Relaxed structures from a DFT study of interstitial H in amorphous In-Ga-Zn oxide (In:Ga:Zn = 3:1:2)

They can include metastable forms and reference structures, such as a clean host or a free molecule. Learned potentials proposed many of the starting structures, and made any amorphous part.

A periodic cell (Ga12HIn36O96Zn24, charge +1), relaxed in r2SCAN:
169
Lattice="12.9662 0 0 0 12.9662 0 0 0 12.9662" pbc="T T T"
Zn 4.563 7.036 0.02
Ga 0.652 0.436 0.129
O 6.87 8.665 0.119
Ga 8.916 11.718 0.234
In 10.524 2.054 0.427
O 8.745 3.049 0.509
In 12.112 5.414 0.667
Zn 7.332 1.771 0.751
O 1.054 4.606 0.822
Zn 3.96 0.07 0.947
O 6.005 5.865 0.885
Zn 8.74 4.852 1.1
O 4.938 11.183 1.052
O 12.585 12.206 1.077
O 2.106 0.416 1.229
In 10.885 9.255 1.259
O 7.633 12.852 1.396
Zn 4.952 4.351 1.483
In 0.715 10.508 1.552
O 5.991 2.729 1.75
In 3.526 9.708 1.688
O 11.796 7.261 1.823
O 4.555 7.976 1.781
O 1.567 8.446 1.832
O 9.742 11.149 1.816
In 6.924 7.642 1.914
O 10.593 4.706 1.951
O 9.138 8.359 2.042
O 10.318 1.315 2.458
Ga 1.829 4.324 2.471
O 3.465 5.154 2.501
O 8.192 5.907 2.604
In 6.047 11.862 2.698
In 11.356 12.293 2.811
O 4.336 0.414 2.898
O 6.928 9.848 2.95
O 12.026 10.166 2.922
O 2.297 10.938 2.949
In 10.13 6.715 3.048
Zn 0.469 7.221 2.958
Zn 8.665 0.467 3.123
Zn 10.082 3.241 3.132
In 2.061 0.391 3.298
O 1.983 2.627 3.256
O 0.585 5.289 3.454
In 5.506 2.014 3.614
In 4.026 6.792 3.609
In 8.953 10.012 3.597
O 6.131 7.057 3.845
O 6.922 0.437 4.046
O 12.939 0.071 4.061
H 1.481 2.778 4.136
In 7.088 5.042 4.141
O 8.423 3.307 4.203
O 9.674 12.03 4.238
Zn 2.013 9.509 4.353
O 5.4 3.853 4.521
O 10.091 8.477 4.584
O 3.818 8.687 4.64
O 5.235 11.159 4.643
O 11.002 5.831 4.692
O 0.59 8.188 4.696
In 6.007 9.107 4.726
Zn 11.879 9.338 4.747
O 11.189 3.249 4.768
Ga 12.561 4.627 4.915
Zn 12.192 1.642 4.974
O 2.376 0.317 5.397
O 0.677 2.913 5.41
O 3.591 6.143 5.591
O 7.777 10.365 5.55
In 6.759 12.215 5.809
O 8.065 5.595 5.887
O 1.73 10.685 5.874
In 3.614 11.624 5.854
In 9.448 3.808 5.95
O 11.689 10.73 6.1
In 0.32 12.195 6.243
In 4.246 4.333 6.314
In 10.279 6.979 6.255
In 10.003 11.963 6.323
O 0.253 5.581 6.356
Ga 0.565 7.361 6.407
O 11.525 0.515 6.534
O 6.168 8.047 6.557
In 2.102 2.014 6.679
O 4.255 2.269 6.71
O 8.315 0.157 6.814
In 4.029 7.865 6.799
O 11.927 8.068 7.014
O 5.111 12.561 7.067
Ga 7.112 6.503 7.203
Zn 7.975 9.426 7.226
O 10.307 5.115 7.29
O 3.853 10.068 7.407
O 5.688 5.173 7.518
O 8.821 7.738 7.475
O 1.959 7.94 7.478
O 2.291 3.884 7.65
O 9.842 2.524 7.721
Zn 1.919 9.887 7.783
O 0.9 0.739 7.898
Zn 11.869 1.726 8.034
O 9.594 10.6 8.034
Zn 0.542 4.745 8.056
In 11.563 9.783 8.179
Ga 8.633 1.225 8.258
In 5.275 1.36 8.305
O 0.393 10.916 8.27
O 7.154 2.246 8.722
O 6.746 10.098 8.671
Ga 10.383 4.198 8.836
O 12.158 3.55 8.918
O 4.4 7.558 8.879
In 4.892 11.129 8.88
O 7.201 6.609 9.098
O 0.601 6.218 9.347
Zn 2.71 3.431 9.445
Zn 9.114 7.309 9.381
In 5.317 5.589 9.537
O 9.035 0.022 9.641
O 5.89 12.766 9.598
In 2.473 7.109 9.656
In 0.482 12.455 9.66
In 8.361 10.901 9.812
O 3.982 1.999 9.889
O 10.508 5.971 9.876
O 11.477 8.592 9.928
O 2.95 11.6 9.867
O 11.828 1.127 9.972
In 6.183 8.406 9.966
O 3.347 5.177 10.096
O 9.271 3.598 10.242
Ga 12.121 6.886 10.236
O 11.565 11.481 10.299
Ga 7.588 2.964 10.393
O 8.312 8.806 10.397
O 1.835 8.886 10.545
Ga 10.559 0.006 10.705
Zn 3.198 0.35 10.84
O 1.53 3.309 10.95
O 6.293 4.202 10.883
O 4.896 9.963 10.929
In 12.546 2.87 10.991
Ga 3.016 10.187 11.112
O 5.559 6.908 11.281
O 1.342 0.152 11.404
Zn 11.472 9.895 11.373
Zn 6.38 12.92 11.42
Zn 9.801 5.039 11.493
O 6.969 1.792 11.709
In 4.963 2.61 11.731
O 7.553 11.429 11.841
O 12.678 6.702 12.009
In 2.316 4.824 12.112
Zn 6.876 5.755 12.109
O 4.597 0.54 12.201
O 11.271 4.032 12.213
O 2.762 6.849 12.248
Zn 8.594 8.393 12.302
O 9.924 0.183 12.426
O 8.723 6.24 12.507
O 9.814 9.956 12.466
In 1.189 8.157 12.605
Zn 6.015 10.283 12.604
O 12.476 1.823 12.857
O 3.878 3.768 12.932
O 12.574 9.523 12.939
O 2.439 10.164 12.881

A periodic cell (Ga12HIn36O96Zn24, charge +1), relaxed in HSE06:
169
Lattice="12.9662 0 0 0 12.9662 0 0 0 12.9662" pbc="T T T"
Zn 4.557 7.032 0.038
Ga 0.671 0.426 0.122
O 6.875 8.659 0.145
Ga 8.924 11.711 0.23
In 10.54 2.008 0.444
O 8.787 3.012 0.602
Zn 7.333 1.774 0.746
In 12.111 5.411 0.663
O 1.042 4.605 0.835
O 5.996 5.864 0.889
Zn 3.967 0.074 0.953
Zn 8.764 4.855 1.1
O 4.943 11.176 1.064
O 12.623 12.199 1.093
O 2.114 0.44 1.236
In 10.889 9.256 1.266
O 7.632 12.839 1.389
Zn 4.931 4.345 1.472
In 0.719 10.486 1.556
O 5.981 2.726 1.738
In 3.522 9.705 1.677
O 11.787 7.259 1.819
O 4.552 7.986 1.806
O 1.56 8.449 1.826
O 9.749 11.159 1.817
In 6.92 7.626 1.921
O 10.605 4.724 1.958
O 9.148 8.362 2.05
O 10.35 1.287 2.472
Ga 1.818 4.339 2.484
O 3.464 5.148 2.531
O 8.194 5.91 2.61
In 6.041 11.855 2.704
In 11.383 12.276 2.816
O 4.355 0.424 2.902
O 12.027 10.163 2.916
O 2.303 10.923 2.933
In 10.131 6.716 3.043
Zn 0.456 7.239 2.959
O 6.936 9.858 2.968
Zn 8.689 0.399 3.094
Zn 10.078 3.234 3.122
In 2.065 0.416 3.296
O 1.948 2.637 3.252
O 0.582 5.306 3.464
In 5.548 2.005 3.596
In 4.045 6.787 3.617
In 8.954 10.001 3.595
O 6.139 7.059 3.843
O 6.938 0.419 4.038
O 12.952 0.07 4.07
H 1.457 2.784 4.131
In 7.1 5.043 4.144
O 8.432 3.326 4.209
O 9.696 11.991 4.242
Zn 2.029 9.524 4.366
O 5.436 3.825 4.529
O 10.089 8.486 4.586
O 5.234 11.162 4.644
O 10.98 5.844 4.696
O 0.592 8.208 4.701
O 3.825 8.671 4.655
In 6.002 9.113 4.724
O 11.189 3.263 4.763
Zn 11.871 9.346 4.754
Ga 12.55 4.64 4.91
Zn 12.192 1.649 4.972
O 2.41 0.349 5.379
O 0.672 2.918 5.412
O 3.632 6.129 5.596
O 7.762 10.359 5.553
In 6.772 12.21 5.799
In 9.452 3.82 5.941
O 8.035 5.577 5.901
O 1.753 10.732 5.872
In 3.633 11.664 5.855
O 11.706 10.742 6.114
In 0.32 12.207 6.243
In 4.28 4.325 6.308
In 10.277 6.987 6.256
In 10.019 11.957 6.322
O 0.234 5.594 6.351
Ga 0.555 7.37 6.401
O 11.523 0.516 6.529
O 6.158 8.046 6.545
In 2.088 2.025 6.676
O 4.232 2.288 6.74
O 8.331 0.13 6.809
In 4.032 7.868 6.787
O 11.917 8.079 7.002
O 5.141 12.577 7.056
Ga 7.091 6.504 7.2
Zn 7.974 9.425 7.225
O 10.285 5.121 7.286
O 3.868 10.093 7.394
O 5.676 5.17 7.543
O 8.812 7.73 7.463
O 1.961 7.957 7.453
O 9.819 2.525 7.707
O 2.26 3.867 7.666
Zn 1.934 9.913 7.759
O 0.904 0.717 7.879
Zn 11.847 1.73 8.032
Zn 0.524 4.745 8.05
O 9.614 10.592 8.039
Ga 8.627 1.212 8.243
In 11.577 9.78 8.18
In 5.253 1.363 8.307
O 0.396 10.912 8.287
O 7.141 2.213 8.715
O 6.753 10.107 8.687
Ga 10.368 4.203 8.826
O 12.131 3.551 8.921
O 4.386 7.571 8.863
In 4.897 11.122 8.878
O 7.174 6.632 9.09
O 0.578 6.246 9.313
Zn 9.092 7.303 9.369
Zn 2.704 3.451 9.462
In 5.292 5.613 9.544
O 9.035 0.006 9.628
In 2.449 7.111 9.597
O 5.814 12.78 9.612
In 0.471 12.461 9.658
In 8.38 10.878 9.811
O 3.972 2.01 9.893
O 10.502 5.983 9.873
O 11.499 8.606 9.926
O 2.967 11.563 9.875
O 11.823 1.13 9.967
In 6.178 8.409 9.962
O 3.324 5.215 10.093
O 9.239 3.618 10.216
Ga 12.116 6.894 10.237
O 11.574 11.495 10.318
Ga 7.56 2.981 10.36
O 8.307 8.802 10.402
O 1.864 8.838 10.574
Ga 10.555 0.008 10.696
Zn 3.226 0.318 10.835
O 1.49 3.363 10.946
O 6.266 4.206 10.858
O 4.913 9.949 10.931
In 12.53 2.871 10.991
Ga 3.033 10.155 11.114
O 5.55 6.923 11.277
O 1.352 0.145 11.39
Zn 11.484 9.9 11.382
Zn 6.401 12.936 11.405
Zn 9.811 5.03 11.478
O 6.97 1.819 11.7
In 4.956 2.604 11.72
O 7.564 11.429 11.829
O 12.676 6.695 12.005
In 2.305 4.828 12.127
Zn 6.854 5.76 12.107
O 4.609 0.55 12.208
O 11.269 4.022 12.218
O 2.75 6.822 12.337
Zn 8.586 8.396 12.31
O 9.922 0.176 12.415
O 8.71 6.202 12.501
O 9.822 9.947 12.479
In 1.191 8.142 12.611
Zn 6.026 10.278 12.611
O 12.469 1.791 12.831
O 3.879 3.771 12.903
O 2.452 10.15 12.876
O 12.578 9.509 12.95

A periodic cell (Ga12In36O96Zn24), relaxed in r2SCAN:
168
Lattice="12.9662 0 0 0 12.9662 0 0 0 12.9662" pbc="T T T"
Ga 0.665 0.445 0.089
Zn 4.528 6.998 0.05
O 6.829 8.644 0.124
Ga 8.946 11.755 0.215
In 10.532 2.041 0.386
O 8.758 3.046 0.499
In 12.127 5.409 0.649
Zn 7.32 1.798 0.753
Zn 3.949 0.05 0.905
O 0.996 4.463 0.858
O 5.95 5.833 0.906
Zn 8.715 4.838 1.105
O 4.937 11.185 1.055
O 12.613 12.263 1.127
O 2.12 0.495 1.2
In 10.908 9.345 1.244
O 7.636 12.878 1.386
Zn 4.879 4.323 1.514
In 0.749 10.554 1.509
In 3.532 9.699 1.704
O 6.071 2.81 1.811
O 11.782 7.318 1.755
O 4.537 7.95 1.825
O 1.566 8.509 1.815
O 9.762 11.223 1.824
O 10.582 4.772 1.938
In 6.858 7.632 1.917
O 9.117 8.427 1.941
O 10.34 1.328 2.434
Ga 1.692 4.207 2.567
O 3.381 4.997 2.628
O 8.156 5.941 2.578
In 6.034 11.895 2.691
O 4.38 0.483 2.825
In 10.075 6.8 2.928
Zn 0.468 7.339 2.89
O 6.912 9.862 2.937
O 12.054 10.208 2.905
O 2.317 10.965 2.927
In 11.411 12.351 2.892
Zn 8.696 0.448 3.1
Zn 10.175 3.235 3.087
In 2.088 0.516 3.27
O 0.488 5.427 3.332
O 1.462 2.606 3.456
In 5.557 2.028 3.637
In 3.995 6.732 3.615
In 8.934 10.066 3.57
O 6.108 7.047 3.862
O 6.951 0.442 4.043
O 0 0.137 4.182
O 8.537 3.364 4.188
In 7.127 5.064 4.165
O 9.698 12.048 4.268
Zn 2.001 9.561 4.356
O 10.05 8.507 4.518
O 11.424 3.339 4.636
O 5.468 3.853 4.572
O 10.761 5.878 4.639
O 3.791 8.673 4.614
O 5.216 11.185 4.626
Zn 12.89 2.061 4.671
Ga 12.36 4.956 4.726
O 0.571 8.215 4.686
In 5.971 9.122 4.706
Zn 11.862 9.343 4.703
O 2.585 0.462 5.278
O 7.757 10.365 5.538
O 3.618 6.13 5.605
O 1.709 10.771 5.846
In 6.754 12.219 5.802
In 9.571 3.858 5.894
O 8.079 5.631 5.926
In 3.594 11.699 5.853
O 11.665 10.655 6.085
O 0.306 5.566 6.18
In 10.149 7.043 6.232
In 4.263 4.314 6.341
In 0.241 12.215 6.278
Ga 0.529 7.361 6.4
In 9.987 11.912 6.385
O 0.274 2.532 6.53
O 6.167 8.062 6.548
O 4.35 2.249 6.736
O 8.304 0.16 6.803
In 2.226 1.869 6.848
In 4.028 7.882 6.771
O 11.866 7.999 6.99
O 11.501 0.177 7.08
O 5.129 12.535 7.087
O 10.409 5.157 7.243
Ga 7.083 6.512 7.241
Zn 7.897 9.433 7.231
O 1.944 7.959 7.419
O 3.853 10.068 7.351
O 8.767 7.758 7.527
O 9.84 2.583 7.648
O 2.409 3.909 7.615
O 5.691 5.177 7.551
Zn 1.932 9.94 7.729
Zn 11.862 1.902 7.829
Zn 0.492 4.541 7.812
O 1.437 0.234 7.896
O 9.539 10.537 8.053
Ga 8.675 1.248 8.217
In 11.521 9.728 8.161
In 5.322 1.33 8.329
O 0.362 10.716 8.381
O 7.182 2.243 8.716
O 6.72 10.077 8.701
Ga 10.358 4.265 8.824
O 4.364 7.551 8.856
In 4.882 11.111 8.866
O 12.107 3.635 8.982
O 0.522 6.18 9.132
O 7.172 6.625 9.14
Zn 2.695 3.482 9.448
Zn 9.1 7.36 9.436
In 2.378 7.065 9.48
O 9.032 0.053 9.616
In 5.266 5.607 9.557
In 0.426 12.414 9.593
O 5.929 12.728 9.601
In 8.341 10.923 9.821
O 11.894 1.131 9.902
O 3.956 1.984 9.857
O 10.454 5.976 9.88
O 11.433 8.536 9.926
O 3.007 11.503 9.885
In 6.171 8.398 10.017
O 3.286 5.224 10.148
O 9.246 3.608 10.214
Ga 12.123 6.827 10.163
O 11.513 11.47 10.285
Ga 7.569 2.966 10.386
O 8.29 8.827 10.459
Ga 10.584 0.047 10.631
O 1.907 8.749 10.611
Zn 3.16 0.301 10.783
In 12.532 2.876 10.949
O 6.253 4.192 10.869
O 1.538 3.27 10.952
O 4.93 9.924 10.967
Ga 3.048 10.116 11.123
O 5.509 6.89 11.306
Zn 11.463 9.879 11.336
O 1.327 0.042 11.381
Zn 6.371 12.919 11.43
Zn 9.776 5.022 11.502
O 6.947 1.801 11.713
In 4.924 2.587 11.694
O 12.733 6.626 11.932
O 7.557 11.441 11.855
Zn 6.834 5.737 12.127
O 4.573 0.515 12.154
O 11.253 4.022 12.212
In 2.276 4.774 12.173
O 9.933 0.206 12.368
Zn 8.59 8.422 12.373
O 8.683 6.218 12.511
O 2.704 6.743 12.544
O 9.82 10 12.467
In 1.185 8.129 12.596
Zn 6.025 10.291 12.62
O 12.476 1.811 12.801
O 3.862 3.705 12.949
O 12.594 9.543 12.901
O 2.463 10.165 12.883

A periodic cell (Ga12In36O96Zn24), relaxed in HSE06:
168
Lattice="12.9662 0 0 0 12.9662 0 0 0 12.9662" pbc="T T T"
Ga 0.68 0.438 0.089
Zn 4.515 6.993 0.051
O 6.835 8.641 0.152
Ga 8.949 11.751 0.211
In 10.548 2 0.404
O 8.799 3.012 0.582
In 12.119 5.407 0.645
Zn 7.325 1.799 0.746
Zn 3.955 0.052 0.917
O 0.99 4.486 0.873
O 5.937 5.832 0.902
Zn 8.739 4.839 1.104
O 4.939 11.175 1.068
O 12.644 12.254 1.138
O 2.125 0.508 1.216
In 10.909 9.343 1.249
O 7.632 12.864 1.378
Zn 4.864 4.316 1.504
In 0.75 10.533 1.514
In 3.525 9.689 1.686
O 6.058 2.8 1.796
O 11.768 7.314 1.756
O 4.525 7.951 1.836
O 1.554 8.498 1.791
O 9.762 11.231 1.823
O 10.594 4.782 1.946
In 6.844 7.61 1.919
O 9.128 8.431 1.952
O 10.366 1.303 2.446
Ga 1.687 4.231 2.579
O 3.382 5.002 2.644
O 8.153 5.94 2.583
In 6.025 11.885 2.699
O 4.395 0.491 2.835
In 10.07 6.802 2.927
Zn 0.453 7.352 2.889
O 12.051 10.206 2.897
O 2.322 10.925 2.911
In 11.434 12.336 2.894
O 6.917 9.87 2.959
Zn 8.718 0.379 3.073
Zn 10.166 3.227 3.087
In 2.093 0.564 3.275
O 0.494 5.442 3.356
O 1.451 2.624 3.45
In 5.597 2.021 3.619
In 4.009 6.727 3.627
In 8.933 10.053 3.568
O 6.109 7.045 3.856
O 6.963 0.423 4.034
O 0.009 0.139 4.181
O 8.539 3.377 4.196
In 7.131 5.061 4.168
O 9.719 12.007 4.271
Zn 2.016 9.567 4.371
O 10.046 8.515 4.523
O 11.415 3.358 4.64
O 5.492 3.825 4.579
O 10.753 5.903 4.64
O 3.799 8.656 4.63
O 5.214 11.185 4.629
Zn 12.876 2.07 4.662
Ga 12.344 4.973 4.729
O 0.571 8.23 4.689
In 5.965 9.126 4.707
Zn 11.854 9.351 4.707
O 2.603 0.482 5.271
O 7.74 10.358 5.544
O 3.645 6.118 5.61
O 1.728 10.807 5.845
In 6.765 12.212 5.793
In 9.559 3.857 5.896
O 8.052 5.617 5.93
In 3.61 11.725 5.851
O 11.687 10.661 6.097
O 0.28 5.582 6.188
In 10.15 7.048 6.235
In 4.274 4.306 6.345
In 0.243 12.226 6.277
Ga 0.522 7.373 6.396
In 10.003 11.9 6.385
O 0.273 2.519 6.517
O 6.151 8.059 6.536
O 8.319 0.132 6.797
In 2.212 1.873 6.848
O 4.327 2.259 6.764
In 4.023 7.882 6.767
O 11.858 8.009 6.984
O 11.5 0.176 7.062
O 5.152 12.545 7.074
O 10.377 5.157 7.236
Ga 7.061 6.511 7.23
Zn 7.896 9.432 7.233
O 3.862 10.087 7.345
O 1.943 7.971 7.406
O 8.756 7.749 7.51
O 9.825 2.578 7.635
O 2.395 3.896 7.621
O 5.677 5.174 7.566
Zn 1.937 9.959 7.715
Zn 11.856 1.905 7.813
Zn 0.493 4.556 7.818
O 1.422 0.243 7.894
O 9.561 10.526 8.06
Ga 8.676 1.231 8.202
In 11.542 9.727 8.162
In 5.304 1.334 8.329
O 0.368 10.722 8.398
O 7.176 2.209 8.706
O 6.729 10.089 8.715
Ga 10.355 4.269 8.815
O 4.352 7.559 8.845
In 4.886 11.11 8.857
O 12.094 3.637 8.98
O 0.519 6.202 9.133
O 7.148 6.646 9.125
Zn 9.077 7.35 9.418
Zn 2.701 3.497 9.461
In 2.373 7.07 9.467
O 9.035 0.031 9.604
In 5.251 5.626 9.557
In 0.426 12.424 9.597
O 5.855 12.745 9.613
In 8.364 10.897 9.822
O 11.89 1.136 9.903
O 3.955 1.997 9.866
O 10.454 5.987 9.872
O 11.455 8.551 9.924
O 3.027 11.483 9.893
In 6.165 8.402 10.009
O 3.282 5.247 10.141
O 9.22 3.629 10.186
Ga 12.12 6.838 10.166
O 11.532 11.486 10.306
Ga 7.549 2.98 10.351
O 8.285 8.819 10.461
Ga 10.583 0.048 10.624
O 1.924 8.726 10.626
Zn 3.191 0.279 10.79
O 6.235 4.195 10.843
In 12.521 2.874 10.948
O 1.503 3.324 10.945
O 4.939 9.909 10.971
Ga 3.06 10.096 11.122
O 5.508 6.903 11.299
Zn 11.476 9.886 11.344
O 1.339 0.051 11.375
Zn 6.392 12.936 11.414
Zn 9.789 5.015 11.483
O 6.952 1.827 11.701
In 4.926 2.586 11.687
O 7.566 11.44 11.841
O 12.714 6.634 11.938
Zn 6.818 5.74 12.122
O 4.589 0.529 12.17
O 11.255 4.013 12.213
In 2.267 4.773 12.184
O 9.93 0.201 12.36
Zn 8.58 8.434 12.38
O 8.674 6.177 12.508
O 9.826 9.995 12.476
O 2.69 6.729 12.56
In 1.18 8.119 12.596
Zn 6.031 10.287 12.624
O 12.474 1.79 12.788
O 3.864 3.711 12.922
O 12.593 9.534 12.912
O 2.471 10.156 12.876

A periodic cell (Ga12HIn36O96Zn24, charge +1), relaxed in r2SCAN:
169
Lattice="12.9662 0 0 0 12.9662 0 0 0 12.9662" pbc="T T T"
Zn 4.546 7.037 0.008
Ga 0.626 0.437 0.116
O 6.858 8.676 0.101
Ga 8.907 11.736 0.225
In 10.515 2.072 0.422
O 8.734 3.064 0.499
Zn 7.317 1.789 0.747
In 12.12 5.421 0.665
O 1.052 4.602 0.829
Zn 3.926 0.05 0.93
O 5.996 5.877 0.872
O 4.932 11.193 1.038
O 12.542 12.208 1.047
Zn 8.731 4.867 1.09
O 2.071 0.363 1.224
In 10.887 9.284 1.245
O 7.625 12.871 1.389
Zn 4.931 4.371 1.478
In 0.721 10.542 1.542
O 5.98 2.754 1.743
In 3.52 9.712 1.676
O 11.786 7.279 1.803
O 4.551 7.982 1.767
O 1.559 8.45 1.802
O 9.732 11.166 1.807
O 10.587 4.725 1.945
In 6.901 7.657 1.899
O 9.126 8.386 2.009
O 10.311 1.343 2.462
Ga 1.835 4.275 2.488
O 3.442 5.19 2.474
O 8.18 5.926 2.59
In 6.033 11.882 2.685
In 11.345 12.309 2.8
O 4.318 0.418 2.879
Zn 0.476 7.23 2.921
O 6.914 9.862 2.935
O 12.025 10.186 2.911
O 2.3 10.915 2.941
In 10.108 6.752 3.011
Zn 8.647 0.497 3.12
Zn 10.089 3.265 3.13
In 2.056 0.527 3.294
O 2.07 2.654 3.3
O 0.565 5.298 3.42
In 5.449 2.034 3.592
In 4.015 6.799 3.602
In 8.937 10.037 3.578
O 6.122 7.07 3.838
O 12.93 0.1 4.044
O 6.897 0.466 4.034
In 7.086 5.059 4.132
O 8.44 3.333 4.204
O 9.661 12.057 4.225
Zn 1.996 9.506 4.333
H 1.329 2.821 4.463
O 5.4 3.871 4.511
O 10.071 8.502 4.564
O 3.811 8.693 4.638
O 5.228 11.17 4.63
O 10.953 5.869 4.669
O 0.573 8.182 4.676
In 5.998 9.119 4.714
Zn 11.87 9.347 4.728
O 11.222 3.287 4.776
Ga 12.494 4.728 4.858
Zn 12.162 1.647 4.954
O 2.361 0.304 5.403
O 0.748 2.873 5.364
O 7.768 10.39 5.538
O 3.577 6.149 5.586
In 3.597 11.608 5.83
In 6.741 12.239 5.795
O 8.06 5.621 5.881
O 1.709 10.674 5.863
In 9.442 3.831 5.952
O 11.673 10.743 6.082
In 10.242 7.01 6.241
In 0.312 12.2 6.218
In 4.241 4.341 6.296
O 0.244 5.576 6.327
In 9.987 11.974 6.31
Ga 0.552 7.366 6.393
O 11.518 0.534 6.516
O 6.157 8.064 6.549
In 2.147 1.969 6.717
O 4.274 2.278 6.706
O 8.303 0.175 6.802
In 4.016 7.874 6.79
O 11.911 8.075 6.992
O 5.09 12.564 7.058
Ga 7.096 6.521 7.196
Zn 7.955 9.449 7.215
O 10.311 5.139 7.278
O 3.837 10.072 7.398
O 5.677 5.187 7.505
O 8.804 7.764 7.476
O 1.945 7.94 7.464
O 2.269 3.864 7.635
O 9.836 2.54 7.709
Zn 1.901 9.886 7.774
O 0.88 0.746 7.895
Zn 11.852 1.73 8.035
Zn 0.534 4.754 8.041
O 9.583 10.617 8.023
Ga 8.627 1.239 8.248
In 11.549 9.79 8.162
In 5.282 1.36 8.304
O 0.377 10.925 8.254
O 7.152 2.26 8.717
O 6.733 10.108 8.664
Ga 10.379 4.221 8.827
O 12.15 3.561 8.905
O 4.389 7.568 8.87
In 4.879 11.139 8.866
O 7.192 6.62 9.091
O 0.592 6.229 9.325
Zn 2.698 3.442 9.44
Zn 9.104 7.326 9.379
In 5.309 5.598 9.527
O 9.03 0.037 9.63
O 5.897 12.766 9.589
In 2.467 7.116 9.66
In 0.47 12.455 9.652
In 8.347 10.917 9.803
O 3.973 2.004 9.874
O 10.501 5.985 9.868
O 11.472 8.603 9.913
O 2.939 11.616 9.853
O 11.816 1.14 9.968
In 6.174 8.417 9.96
O 3.339 5.181 10.08
O 9.267 3.613 10.231
Ga 12.118 6.897 10.225
O 11.553 11.495 10.29
Ga 7.585 2.977 10.39
O 8.302 8.821 10.393
O 1.821 8.904 10.524
Ga 10.549 0.019 10.7
Zn 3.182 0.363 10.833
O 1.52 3.32 10.944
O 6.287 4.213 10.872
O 4.886 9.977 10.914
In 12.536 2.882 10.985
Ga 3.006 10.2 11.097
O 5.547 6.917 11.269
O 1.325 0.163 11.393
Zn 11.467 9.906 11.36
Zn 6.363 12.93 11.419
Zn 9.796 5.053 11.487
O 6.958 1.803 11.701
In 4.954 2.622 11.72
O 7.544 11.444 11.834
O 12.68 6.706 11.995
In 2.3 4.833 12.116
Zn 6.868 5.769 12.099
O 4.581 0.552 12.194
O 11.264 4.046 12.209
O 2.751 6.862 12.211
Zn 8.59 8.412 12.302
O 9.912 0.203 12.419
O 8.715 6.254 12.497
O 9.809 9.979 12.453
In 1.181 8.175 12.592
Zn 6.004 10.294 12.591
O 12.467 1.839 12.854
O 3.877 3.787 12.914
O 12.573 9.545 12.926
O 2.437 10.177 12.865
